Relaxed structures from a DFT study of the aqueous equilibrium [Ru(C3H2O4)(H2O)4]⁺ ⇌ [Ru(C3H2O4)(OH)(H2O)3] + H⁺; ligand, in any protonation state: malonate

They can include metastable forms and fragments. Learned potentials proposed many of the starting structures.

A dissolved species (3 C, 10 H, 8 O and 1 Ru atoms, charge +1, doublet), relaxed in B3LYP-D4 in a continuum of water:
22
pbc="F F F"
Ru 0.006 -0.325 0.603
O -0.277 1.604 0.064
C -0.497 2.015 -1.145
O -0.766 3.196 -1.388
C -0.359 1.02 -2.293
C -1.029 -0.335 -2.14
O -0.831 -1.02 -1.04
O -1.704 -0.807 -3.053
H -0.711 1.487 -3.218
H 0.722 0.822 -2.407
O 0.821 0.343 2.4
O 0.235 -2.321 1.294
O 1.871 -0.34 -0.239
O -1.857 -0.296 1.464
H 1.389 1.132 2.356
H 2.205 0.515 -0.567
H -1.931 -0.674 2.359
H 1.128 -2.542 1.611
H 2.582 -0.749 0.286
H -2.299 0.572 1.478
H 1.278 -0.31 2.958
H 0.026 -2.988 0.617

A dissolved species (3 C, 12 H, 9 O and 1 Ru atoms, charge +1, doublet), relaxed in B3LYP-D4 in a continuum of water:
25
pbc="F F F"
Ru 1.316 -0.232 0.559
O -0.414 0.816 0.588
C -1.586 0.297 0.729
O -1.833 -0.777 1.301
C -2.689 1.091 0.06
C -2.579 1.018 -1.447
O -1.7 0.445 -2.071
O -3.576 1.656 -2.048
H -2.622 2.153 0.347
H -3.681 0.723 0.358
O 0.629 -0.902 -1.365
O 2.13 1.506 -0.34
O 3.068 -1.316 0.206
O 0.497 -1.907 1.513
O 1.94 0.437 2.247
H 3.184 -2.113 0.753
H 0.387 -1.843 -1.383
H 1.853 -0.244 2.935
H 2.465 1.362 -1.241
H -0.48 -1.681 1.549
H -0.181 -0.413 -1.655
H 2.879 1.874 0.161
H 3.9 -0.815 0.271
H -3.483 1.588 -3.018
H 0.578 -2.724 0.993

A dissolved species (3 C, 12 H, 9 O and 1 Ru atoms, charge +1, doublet), relaxed in B3LYP-D4 in a continuum of water:
25
pbc="F F F"
Ru 0.813 0.216 1.146
O -2.973 -1.602 -2.886
C -1.969 -1.132 -2.159
O -1.12 -1.863 -1.669
C -2.012 0.375 -2.028
C -0.796 0.866 -1.266
O -0.838 0.64 -0.004
O 0.166 1.37 -1.878
H -2.939 0.635 -1.494
H -2.063 0.812 -3.035
O 2.12 1.261 -0.164
O -0.352 -0.706 2.364
O 1.056 -1.447 -0.045
O 0.659 2.001 2.185
O 2.448 -0.406 2.357
H -2.913 -2.576 -2.951
H 2.923 0.786 -0.433
H 1.555 1.409 -0.979
H -1.274 -0.626 2.067
H 1.313 -2.265 0.413
H 0.27 -1.651 -0.616
H 0.913 1.971 3.124
H -0.215 2.428 2.147
H 3.065 0.305 2.601
H 2.162 -0.801 3.2

A dissolved species (3 C, 12 H, 9 O and 1 Ru atoms, charge +1, doublet), relaxed in B3LYP-D4 in a continuum of water:
25
pbc="F F F"
Ru 0.388 -1.21 0.859
O -1.964 3.48 -1.727
C -1.375 2.357 -1.34
O -2.008 1.337 -1.107
C 0.126 2.506 -1.237
C 0.783 1.187 -0.881
O 0.566 0.788 0.322
O 1.424 0.552 -1.739
H 0.33 3.257 -0.456
H 0.504 2.899 -2.191
O 2.13 -1.069 1.964
O 0.033 -3.017 1.45
O 1.52 -1.874 -0.773
O -0.663 -0.516 2.557
O -1.337 -1.188 -0.308
H 0.292 -3.67 0.778
H -1.158 0.306 2.393
H 2.804 -1.745 1.774
H -1.595 -0.266 -0.58
H 1.058 -2.528 -1.325
H -1.319 -1.154 2.888
H -1.236 -1.688 -1.136
H 1.612 -1.04 -1.326
H -2.931 3.35 -1.785
H 2.013 -1.054 2.93

A dissolved species (3 C, 12 H, 9 O and 1 Ru atoms, charge +1, doublet), relaxed in B3LYP-D4 in a continuum of water:
25
pbc="F F F"
Ru -0.348 0.536 1.035
O 0.422 -1.907 -4.5
C 1.244 -2.04 -3.554
O 1.91 -3.081 -3.302
C 1.442 -0.837 -2.619
C 0.487 -0.842 -1.446
O 0.673 0.151 -0.62
O -0.384 -1.712 -1.303
H 2.464 -0.819 -2.21
H 1.288 0.11 -3.159
O -1.617 -1.107 0.867
O 0.917 2.204 1.236
O 0.995 -0.554 2.109
O -1.317 1.047 2.788
O -1.694 1.608 -0.052
H -1.277 -1.551 0.029
H -1.518 -1.749 1.591
H 0.451 3.047 1.373
H 1.482 2.341 0.454
H 0.666 -1.347 2.569
H 1.571 -0.07 2.728
H -2.23 0.73 2.907
H -1.295 1.98 3.063
H -1.718 2.573 0.08
H -2.614 1.286 -0.062

A dissolved species (3 C, 12 H, 9 O and 1 Ru atoms, charge +1, doublet), relaxed in B3LYP-D4 in a continuum of water:
25
pbc="F F F"
Ru 0.665 -1.015 0.147
O -1.876 4.549 0.324
C -2.297 3.587 -0.374
O -3.509 3.317 -0.597
C -1.246 2.656 -0.999
C -0.908 1.476 -0.115
O -0.055 0.649 -0.655
O -1.401 1.33 1.012
H -0.305 3.196 -1.191
H -1.597 2.256 -1.963
O 1.497 -2.765 0.867
O 1.677 -1.266 -1.679
O -0.96 -2.034 -0.539
O -0.328 -0.8 1.965
O 2.274 0.027 0.838
H 1.009 -3.242 1.561
H 1.804 -3.424 0.22
H 1.457 -0.569 -2.324
H 1.487 -2.108 -2.13
H -0.822 -2.674 -1.26
H -1.537 -2.453 0.125
H 0.269 -0.652 2.718
H -0.842 0.055 1.823
H 2.409 0.064 1.802
H 3.136 -0.162 0.425

A dissolved species (3 C, 12 H, 9 O and 1 Ru atoms, charge +1, doublet), relaxed in B3LYP-D4 in a continuum of water:
25
pbc="F F F"
Ru -0.014 1.205 0.212
O -0.357 -4.969 0.206
C -0.058 -4.201 -0.748
O -0.409 -4.354 -1.95
C 0.797 -2.965 -0.425
C -0.036 -1.724 -0.195
O 0.666 -0.627 -0.129
O -1.268 -1.771 -0.065
H 1.387 -3.124 0.492
H 1.505 -2.753 -1.24
O -2.005 0.634 0.429
O -0.369 1.439 -1.779
O 0.336 0.944 2.203
O -0.59 3.156 0.58
O 1.983 1.827 -0.008
H 2.592 1.076 -0.134
H -1.511 3.398 0.376
H 0.196 2.062 -2.27
H -0.429 0.994 2.805
H -2.351 0.772 1.327
H -0.02 3.873 0.25
H -1.951 -0.363 0.283
H 2.137 2.415 -0.769
H 1.059 1.462 2.601
H -1.292 1.594 -2.052

A dissolved species (3 C, 12 H, 9 O and 1 Ru atoms, charge +1, doublet), relaxed in B3LYP-D4 in a continuum of water:
25
pbc="F F F"
Ru 0.693 -0.989 0.148
O -1.497 4.608 0.386
C -2.121 3.716 -0.251
O -3.375 3.614 -0.33
C -1.275 2.659 -0.979
C -0.879 1.507 -0.082
O -0.026 0.687 -0.631
O -1.345 1.367 1.058
H -0.354 3.103 -1.385
H -1.832 2.225 -1.825
O 1.525 -2.752 0.837
O 1.771 -1.166 -1.65
O -0.89 -2.007 -0.629
O -0.276 -0.777 1.978
O 2.263 0.052 0.92
H 1.038 -3.246 1.52
H 1.837 -3.397 0.178
H 1.432 -0.581 -2.352
H 1.774 -2.062 -2.033
H -0.707 -2.655 -1.334
H -1.518 -2.416 -0.006
H -0.825 0.056 1.83
H -0.897 -1.499 2.177
H 2.335 0.1 1.891
H 3.148 -0.145 0.564

A dissolved species (3 C, 10 H, 8 O and 1 Ru atoms, charge +1, doublet), relaxed in B3LYP-D4 in a continuum of water:
22
pbc="F F F"
Ru 0.214 0.604 -0.219
O 1.098 -0.497 1.153
C 0.641 -1.629 1.631
O 1.193 -2.167 2.589
C -0.539 -2.295 0.944
C -1.761 -1.433 0.635
O -1.582 -0.278 0.078
O -2.892 -1.867 0.875
H -0.167 -2.669 -0.026
H -0.851 -3.161 1.537
O -0.27 1.944 1.258
O -0.658 1.836 -1.656
O 2.032 1.668 -0.503
O 0.683 -0.723 -1.707
H -0.085 2.883 1.078
H -1.182 1.888 1.595
H -0.416 2.778 -1.644
H -1.628 1.791 -1.734
H 2.767 1.323 0.034
H 2.362 1.684 -1.418
H 1.065 -0.346 -2.52
H -0.024 -1.336 -1.978

A dissolved species (3 C, 12 H, 9 O and 1 Ru atoms, charge +1, doublet), relaxed in B3LYP-D4 in a continuum of water:
25
pbc="F F F"
Ru 0.52 0.368 -1.325
O -0.772 0.557 0.22
C -0.417 0.817 1.432
O 0.621 1.414 1.764
C -1.357 0.254 2.478
C -1.25 -1.255 2.542
O -2.034 -1.77 3.482
O -0.534 -1.948 1.836
H -2.401 0.504 2.231
H -1.136 0.662 3.474
O -1.045 -0.701 -2.241
O 0.014 2.017 -2.175
O 1.826 -0.125 -2.895
O 2.106 1.365 -0.386
O 1.134 -1.426 -0.337
H -1.937 -2.742 3.503
H -1.388 -0.286 -3.051
H -1.813 -0.794 -1.649
H -0.928 2.015 -2.417
H 2.698 0.306 -2.852
H 1.487 0.039 -3.792
H 2.302 2.221 -0.803
H 1.722 1.567 0.516
H 2.036 -1.396 0.022
H 0.547 -1.663 0.423

A dissolved species (3 C, 12 H, 9 O and 1 Ru atoms, charge +1, doublet), relaxed in B3LYP-D4 in a continuum of water:
25
pbc="F F F"
Ru 0.157 1.389 0.265
O -0.936 -0.309 0.351
C -0.537 -1.412 0.888
O 0.308 -1.507 1.793
C -1.149 -2.65 0.265
C -0.624 -2.872 -1.137
O -1.107 -3.985 -1.676
O 0.155 -2.142 -1.73
H -0.934 -3.545 0.865
H -2.244 -2.542 0.197
O 1.482 0.811 1.782
O -0.989 2.372 1.456
O 1.359 0.296 -1.14
O -1.173 1.929 -1.295
O 1.381 3.04 -0.115
H -0.748 -4.105 -2.577
H 1.153 -0.106 2.022
H 1.433 1.349 2.59
H -0.598 2.471 2.34
H 0.938 -0.562 -1.395
H 2.237 0.064 -0.795
H -0.734 2.202 -2.118
H -1.752 2.672 -1.05
H 0.929 3.858 -0.388
H 1.991 3.287 0.602

A dissolved species (3 C, 12 H, 9 O and 1 Ru atoms, charge +1, doublet), relaxed in B3LYP-D4 in a continuum of water:
25
pbc="F F F"
Ru 0.168 1.077 -1.053
O -0.961 -0.217 0.112
C -0.738 -1.481 0.194
O -0.279 -2.184 -0.725
C -1.016 -2.086 1.556
C 0.009 -1.631 2.571
O -0.195 -2.168 3.766
O 0.936 -0.864 2.352
H -2.007 -1.773 1.92
H -1.001 -3.185 1.518
O 0.77 -0.439 -2.362
O 1.243 2.398 -1.971
O -0.461 2.598 0.271
O -1.51 1.519 -2.192
O 1.766 0.535 0.168
H 0.489 -1.859 4.392
H 0.387 -0.372 -3.252
H 0.385 -1.263 -1.937
H 1.947 1.977 -2.491
H 0.223 3.27 0.439
H -0.716 2.259 1.147
H -1.371 1.542 -3.155
H -1.952 2.355 -1.958
H 2.412 -0.038 -0.282
H 1.471 0.03 0.973

A dissolved species with 12 outer waters (3 C, 34 H, 20 O and 1 Ru atoms, charge +1, doublet), relaxed in B3LYP-D4 in a continuum of water:
58
pbc="F F F"
Ru -0.35 -0.255 -0.83
O -0.503 1.757 -1.043
C -0.677 2.393 -2.139
O -0.869 3.626 -2.142
C -0.59 1.643 -3.461
C -1.296 0.3 -3.565
O -1.164 -0.576 -2.618
O -1.942 0.026 -4.586
H -0.932 2.29 -4.275
H 0.483 1.436 -3.624
O 0.488 0.073 1.033
O -0.271 -2.362 -0.516
O 1.524 -0.267 -1.642
O -2.204 -0.183 0.015
H 0.788 1.028 1.161
H 2.054 0.563 -1.415
H -2.388 -0.975 0.6
H 0.663 -2.678 -0.569
H 2.045 -1.07 -1.381
H -2.355 0.655 0.552
H 1.258 -0.512 1.293
H -0.791 -2.873 -1.207
O -0.889 -0.813 3.329
H -1.285 -0.14 3.903
H -0.493 -0.33 2.571
O 2.729 1.961 -0.997
H 2.287 2.241 -0.157
H 3.671 1.89 -0.785
O 2.487 -1.489 1.841
H 2.095 -1.927 2.646
H 3.266 -1.001 2.149
O -2.569 -2.675 -4.59
H -2.399 -1.7 -4.594
H -3.526 -2.765 -4.713
O -1.758 -3.752 -2.204
H -2.038 -3.35 -3.067
H -1.384 -4.616 -2.432
O 1.291 2.559 1.266
H 1.702 2.813 2.128
H 0.549 3.186 1.098
O -2.277 -2.387 1.508
H -1.505 -2.666 0.976
H -1.88 -1.948 2.292
O -0.921 4.1 0.597
H -1.093 5.024 0.834
H -0.918 4.057 -0.393
O -2.557 2.012 1.448
H -1.991 2.769 1.161
H -2.29 1.832 2.363
O 1.198 -2.487 3.979
H 0.393 -1.929 3.86
H 0.892 -3.402 3.879
O 2.435 3.213 3.671
H 2.273 2.535 4.346
H 3.402 3.28 3.621
O 2.432 -2.573 -0.619
H 3.082 -3.244 -0.875
H 2.621 -2.316 0.317

A dissolved species with 12 outer waters (3 C, 36 H, 21 O and 1 Ru atoms, charge +1, doublet), relaxed in B3LYP-D4 in a continuum of water:
61
pbc="F F F"
Ru 0.071 0.127 0.161
O -1.61 1.305 0.11
C -2.818 0.887 0.213
O -3.182 -0.142 0.821
C -3.831 1.707 -0.561
C -3.779 1.357 -2.036
O -2.947 0.609 -2.542
O -4.73 1.941 -2.731
H -3.612 2.782 -0.469
H -4.852 1.531 -0.194
O -0.432 -0.342 -1.825
O 0.992 1.822 -0.63
O 1.776 -1.091 0.027
O -0.95 -1.512 0.887
O 0.561 0.649 1.988
H 1.747 -1.807 0.723
H -0.208 -1.263 -2.111
H 0.607 -0.137 2.57
H 1.858 1.666 -1.099
H -1.91 -1.276 0.882
H -1.345 -0.093 -2.102
H 1.135 2.586 -0.005
H 2.635 -0.61 0.18
H -4.672 1.709 -3.717
H -0.799 -2.413 0.478
O -1.127 2.213 3.337
H -0.645 2.557 4.103
H -0.45 1.706 2.808
O 4.043 0.266 0.512
H 4.828 -0.216 0.812
H 3.767 0.862 1.256
O 0.819 -2.67 -2.155
H 1.489 -2.218 -1.605
H 1.276 -2.981 -2.973
O 2.876 1.875 2.34
H 3.118 1.868 3.278
H 2.001 1.388 2.272
O 3.315 1.356 -1.867
H 3.784 2.17 -2.107
H 3.785 1.004 -1.076
O -0.288 -3.92 0.018
H 0.12 -3.653 -0.839
H 0.446 -3.867 0.666
O 1.474 3.846 1.058
H 2.106 3.335 1.616
H 2.004 4.538 0.635
O 1.556 -2.973 1.921
H 2.359 -3.32 2.337
H 1.043 -2.529 2.639
O 0.116 -1.549 3.796
H -0.803 -1.179 3.77
H 0.409 -1.466 4.715
O -2.341 -0.272 3.653
H -2.692 -0.351 2.746
H -1.983 0.647 3.672
O -4.696 1.393 -5.292
H -3.987 0.771 -5.523
H -4.512 2.185 -5.824
O 1.98 -3.582 -4.467
H 2.505 -2.912 -4.933
H 2.599 -4.315 -4.317

A dissolved species (3 C, 9 H, 8 O and 1 Ru atoms, doublet), relaxed in B3LYP-D4 in a continuum of water:
21
pbc="F F F"
Ru -0.164 -0.632 -0.129
O 1.532 0.218 0.489
C 1.697 1.501 0.644
O 2.709 1.95 1.19
C 0.649 2.448 0.077
C -0.81 2.201 0.457
O -1.285 1.006 0.354
O -1.514 3.158 0.815
H 0.703 2.351 -1.021
H 0.919 3.476 0.342
O -0.435 -1.293 1.892
O 0.946 -2.414 -0.542
O -0.006 -0.027 -1.953
O -1.97 -1.64 -0.561
H -0.382 -2.252 2.04
H -2.705 -1.055 -0.816
H 1.906 -2.281 -0.464
H 0.58 -0.616 -2.458
H 0.808 -2.772 -1.436
H -1.254 -0.995 2.322
H -1.925 -2.332 -1.243

A dissolved species (3 C, 11 H, 9 O and 1 Ru atoms, doublet), relaxed in B3LYP-D4 in a continuum of water:
24
pbc="F F F"
Ru 0.193 0.965 -0.827
O -1.355 -2.445 0.51
C -0.675 -2.905 1.479
O -0.78 -4.067 1.93
C 0.371 -1.995 2.169
C 0.3 -0.578 1.664
O 0.861 -0.39 0.512
O -0.323 0.299 2.293
H 1.362 -2.424 1.957
H 0.2 -2.029 3.253
O -0.73 2.207 0.586
O 1.77 2.075 -0.75
O 1.05 -0.332 -2.251
O -1.565 -0.228 -0.835
O -0.657 2.15 -2.345
H -0.226 3.024 0.744
H -0.636 1.648 1.418
H 2.558 1.591 -1.048
H 1.412 -1.13 -1.825
H 1.792 0.057 -2.747
H -2.344 0.223 -0.474
H -1.461 -1.086 -0.299
H -0.063 2.386 -3.078
H -1.053 2.983 -2.037

A dissolved species (3 C, 9 H, 8 O and 1 Ru atoms, doublet), relaxed in B3LYP-D4 in a continuum of water:
21
pbc="F F F"
Ru 0.142 -0.525 0.366
O -0.28 -0.238 -1.612
C -0.918 0.782 -2.077
O -1.088 0.951 -3.294
C -1.52 1.781 -1.09
C -0.615 2.292 0.021
O 0.006 1.425 0.77
O -0.517 3.503 0.236
H -2.359 1.261 -0.596
H -1.924 2.635 -1.643
O 2.194 -0.163 -0.136
O 0.608 -0.884 2.425
O -1.711 -0.891 0.752
O 0.483 -2.566 -0.055
H -1.802 -1.166 1.679
H 2.865 -0.663 0.359
H 0.676 -2.768 -0.987
H 0.775 -0.065 2.923
H 2.414 -0.264 -1.077
H 1.175 -3.004 0.47
H 1.397 -1.434 2.565

A dissolved species (3 C, 11 H, 9 O and 1 Ru atoms, doublet), relaxed in B3LYP-D4 in a continuum of water:
24
pbc="F F F"
Ru -1.12 0.393 0.593
O 2.436 -1.244 0.624
C 3.126 -0.893 -0.383
O 4.373 -0.973 -0.449
C 2.407 -0.325 -1.63
C 0.911 -0.337 -1.464
O 0.409 0.635 -0.785
O 0.23 -1.288 -1.913
H 2.766 0.705 -1.776
H 2.707 -0.926 -2.499
O -0.021 -1.176 1.425
O -2.541 0.211 1.899
O -2.185 2.05 -0.177
O -0.088 1.749 1.799
O -1.995 -0.97 -0.692
H -1.968 2.263 -1.101
H -0.41 -2.045 1.236
H -2.7 -0.591 -1.244
H 0.242 1.383 2.638
H -2.55 -0.682 2.28
H -0.585 2.554 2.028
H 0.93 -1.206 1.06
H -3.15 1.928 -0.155
H -1.225 -1.215 -1.315

A dissolved species (3 C, 11 H, 9 O and 1 Ru atoms, doublet), relaxed in B3LYP-D4 in a continuum of water:
24
pbc="F F F"
Ru -0.938 0.339 0.897
O 0.459 -0.994 -2.557
C 1.695 -0.732 -2.711
O 2.301 -0.807 -3.802
C 2.527 -0.292 -1.484
C 1.732 -0.417 -0.211
O 0.939 0.567 0.048
O 1.805 -1.457 0.48
H 3.432 -0.913 -1.443
H 2.826 0.754 -1.65
O -0.481 -1.552 1.679
O -2.762 0.237 1.546
O -1.381 2.288 0.209
O -0.248 1.202 2.658
O -1.451 -0.537 -0.907
H -0.897 2.535 -0.599
H -1.036 -2.255 1.301
H -2.056 0.018 -1.426
H -0.297 0.637 3.449
H -2.991 -0.668 1.814
H -0.665 2.048 2.896
H 0.452 -1.703 1.327
H -2.323 2.412 -0.001
H -0.642 -0.709 -1.515

A dissolved species (3 C, 9 H, 8 O and 1 Ru atoms, doublet), relaxed in B3LYP-D4 in a continuum of water:
21
pbc="F F F"
Ru 0.558 0.28 -0.236
O -0.641 0.787 1.337
C -1.637 0.073 1.741
O -2.39 0.455 2.649
C -1.859 -1.304 1.117
C -1.832 -1.412 -0.402
O -0.818 -0.915 -1.05
O -2.734 -2.011 -0.995
H -2.805 -1.714 1.485
H -1.04 -1.945 1.487
O -0.35 1.887 -1.324
O 1.798 -0.132 -1.928
O 1.404 -1.107 0.802
O 1.937 1.715 0.479
H 2.873 1.543 0.279
H 1.932 -1.686 0.226
H -0.553 2.685 -0.807
H 1.441 -0.848 -2.481
H 1.889 1.868 1.438
H 0.125 2.188 -2.116
H 2.702 -0.41 -1.701

A dissolved species (3 C, 11 H, 9 O and 1 Ru atoms, doublet), relaxed in B3LYP-D4 in a continuum of water:
24
pbc="F F F"
Ru -0.494 -1.298 0.515
O 0.295 4.177 -2.185
C 0.209 3.143 -1.541
O -0.966 2.702 -1.123
C 1.445 2.346 -1.158
C 1.278 0.912 -0.677
O 0.109 0.584 -0.246
O 2.263 0.153 -0.691
H 1.923 2.901 -0.331
H 2.157 2.375 -1.994
O 1.422 -2.138 0.249
O -1.148 -2.909 1.413
O -2.406 -0.44 0.845
O 0.169 -0.508 2.414
O -0.958 -1.88 -1.285
H 1.418 -2.839 -0.424
H -3.073 -1.11 1.075
H -1.875 -1.638 -1.492
H 0.869 -1.024 2.848
H -0.453 -3.585 1.451
H -0.53 -0.398 3.08
H -0.818 1.818 -0.662
H 1.929 -1.371 -0.15
H -2.766 0.024 0.069

A dissolved species (3 C, 9 H, 8 O and 1 Ru atoms, doublet), relaxed in B3LYP-D4 in a continuum of water:
21
pbc="F F F"
Ru 0.589 0.226 -0.202
O -0.596 0.713 1.332
C -1.65 0.041 1.694
O -2.436 0.491 2.534
C -1.867 -1.347 1.108
C -1.838 -1.469 -0.415
O -0.857 -0.934 -1.06
O -2.732 -2.107 -0.991
H -2.813 -1.75 1.483
H -1.046 -1.98 1.487
O -0.282 1.884 -1.245
O 1.786 -0.062 -1.916
O 1.356 -1.313 0.674
O 2.141 1.445 0.629
H 1.913 1.787 1.511
H 2.22 -1.08 1.051
H 0.335 2.492 -1.684
H 1.62 -0.891 -2.397
H 2.352 2.232 0.098
H -0.943 1.637 -1.914
H 2.748 -0.016 -1.777

A dissolved species (3 C, 9 H, 8 O and 1 Ru atoms, doublet), relaxed in B3LYP-D4 in a continuum of water:
21
pbc="F F F"
Ru 0.436 -0.49 0.02
O -1.21 -0.103 -1.127
C -2.17 0.682 -0.773
O -3.116 0.946 -1.531
C -2.159 1.263 0.64
C -0.864 1.897 1.126
O 0.238 1.207 1.05
O -0.874 3.024 1.631
H -2.369 0.421 1.322
H -2.971 1.992 0.736
O 1.568 0.637 -1.407
O 0.783 -2.194 -1.181
O -0.616 -1.546 1.243
O 2.181 -0.929 1.18
H 1.19 0.685 -2.302
H 2.502 0.394 -1.517
H 1.712 -2.423 -1.355
H 0.337 -2.18 -2.045
H -0.043 -1.898 1.945
H 2.946 -1.223 0.657
H 2.497 -0.161 1.687

A dissolved species with 12 outer waters (3 C, 33 H, 20 O and 1 Ru atoms, doublet), relaxed in B3LYP-D4 in a continuum of water:
57
pbc="F F F"
Ru -0.48 -0.628 -0.35
O -0.622 0.216 -2.22
C -1.392 1.195 -2.537
O -1.55 1.535 -3.722
C -2.158 1.93 -1.44
C -1.446 2.149 -0.118
O -0.853 1.167 0.465
O -1.482 3.27 0.43
H -3.044 1.31 -1.218
H -2.512 2.889 -1.831
O 1.579 -0.124 -0.378
O -0.373 -1.482 1.584
O -2.369 -1.105 -0.42
O 0.033 -2.477 -1.143
H -2.603 -1.655 0.345
H 2.209 -0.715 0.118
H 0.391 -2.497 -2.076
H -0.071 -0.829 2.279
H 1.909 -0.063 -1.317
H 0.617 -3.001 -0.543
H 0.25 -2.244 1.596
O 1.398 -3.469 0.961
H 2.223 -2.934 1.066
H 1.584 -4.356 1.304
O 3.299 -1.58 1.093
H 3.318 -0.951 1.871
H 4.208 -1.637 0.763
O -0.883 -0.166 5.84
H -0.265 -0.405 6.549
H -1.495 -0.917 5.789
O 2.43 2.197 1.093
H 2.057 1.497 0.52
H 1.662 2.534 1.606
O 2.013 0.05 -3.021
H 1.068 0.316 -2.992
H 1.937 -0.876 -3.329
O 0.83 -2.405 -3.683
H 1.029 -3.239 -4.135
H 0.041 -2.017 -4.151
O -2.664 5.5 -0.7
H -2.247 4.701 -0.302
H -2.445 6.221 -0.092
O -1.394 -1.262 -4.77
H -1.309 -0.304 -4.596
H -2.045 -1.559 -4.086
O -3.164 -2.038 -2.803
H -3.196 -3.003 -2.727
H -2.871 -1.716 -1.905
O 3.127 0.282 3.009
H 2.195 0.181 3.312
H 3.052 1.031 2.372
O 0.191 2.955 2.612
H -0.472 3.155 1.906
H 0.208 3.725 3.199
O 0.385 0.283 3.434
H -0.067 0.138 4.299
H 0.229 1.225 3.191
